Relaxed structures: InAs0.875Sb0.125/AlAs0.5Sb0.5 on InAs(001)

Each layer is strained to the substrate's lattice, and an alloy is one quasirandom cell.

A superlattice of the two layers (Al24As35In24Sb13), relaxed in r2SCAN:
96
Lattice="8.6069 0 0 0 8.6069 0 0 0 35.8013" pbc="T T T"
In 0.087 4.299 0.616
In 8.587 0.012 0.749
In 4.202 4.214 0.675
In 4.328 0.064 0.812
As 2.14 0.01 2.298
As 6.472 0.015 2.344
As 2.131 4.291 2.288
Sb 6.463 4.297 2.277
In 2.152 6.456 3.838
In 2.141 2.149 3.851
In 6.463 2.088 3.949
In 6.453 6.528 3.934
As 0.023 2.143 5.425
As 4.28 2.143 5.432
As 0.022 6.464 5.43
As 4.28 6.466 5.434
In 0.003 4.289 6.95
In 0.012 0.014 6.963
In 4.291 0.002 6.987
In 4.302 4.304 6.973
As 2.137 0.021 8.504
As 6.47 0.019 8.506
As 2.138 4.283 8.505
As 6.471 4.283 8.506
In 2.072 6.465 9.988
In 6.545 6.454 10.015
In 2.15 2.14 10.074
In 6.459 2.152 10.097
As 0.018 2.139 11.634
As 4.287 2.129 11.635
As 0.023 6.474 11.632
Sb 4.291 6.466 11.639
In 0.081 4.305 13.147
In 0.02 0.007 13.217
In 4.207 4.207 13.237
In 4.292 0.083 13.305
As 2.134 0.015 14.829
As 6.479 0.018 14.779
As 2.123 4.291 14.832
Sb 6.471 4.295 14.828
In 6.465 2.041 16.439
In 2.139 2.151 16.392
In 2.15 6.46 16.374
In 6.458 6.574 16.42
As 0.001 2.12 17.963
As 4.3 2.123 17.964
As 0.002 6.487 17.962
As 4.303 6.489 17.958
Al 4.401 4.308 19.221
Al 8.517 4.289 19.203
Al 0.01 0.014 19.295
Al 4.293 -0.001 19.31
As 2.137 0.015 20.645
As 6.467 0.009 20.61
As 6.471 4.291 20.619
Sb 2.143 4.299 20.662
Al 6.535 6.465 21.925
Al 6.465 2.136 21.977
Al 2.146 2.036 22.097
Al 2.051 6.582 22.052
As 4.344 2.104 23.373
As 8.569 2.118 23.372
Sb 4.333 6.482 23.445
As 8.557 6.495 23.39
Al 8.591 4.296 24.666
Al 8.497 0.015 24.773
Al 4.31 4.156 24.785
Al 4.428 0.128 24.892
Sb 2.121 0.041 26.281
As 6.502 0.053 26.273
Sb 2.109 4.256 26.279
Sb 6.491 4.271 26.288
Al 6.464 6.588 27.661
Al 6.572 2.039 27.782
Al 2.15 6.454 27.783
Al 2.016 2.144 27.904
Sb 4.338 2.121 29.277
As 8.552 2.11 29.295
Sb 4.352 6.491 29.284
Sb 8.564 6.48 29.285
Al 8.48 4.181 30.685
Al 8.586 0.107 30.782
Al 4.449 4.298 30.793
Al 4.317 0.012 30.889
As 2.111 0.046 32.138
Sb 2.123 4.276 32.141
As 6.492 0.032 32.194
As 6.504 4.264 32.209
Al 6.581 6.465 33.486
Al 2.02 6.584 33.507
Al 2.149 2.04 33.622
Al 6.466 2.133 33.595
As 0.006 2.111 34.921
As 4.304 2.095 34.912
As 0 6.502 34.925
Sb 4.298 6.489 34.879
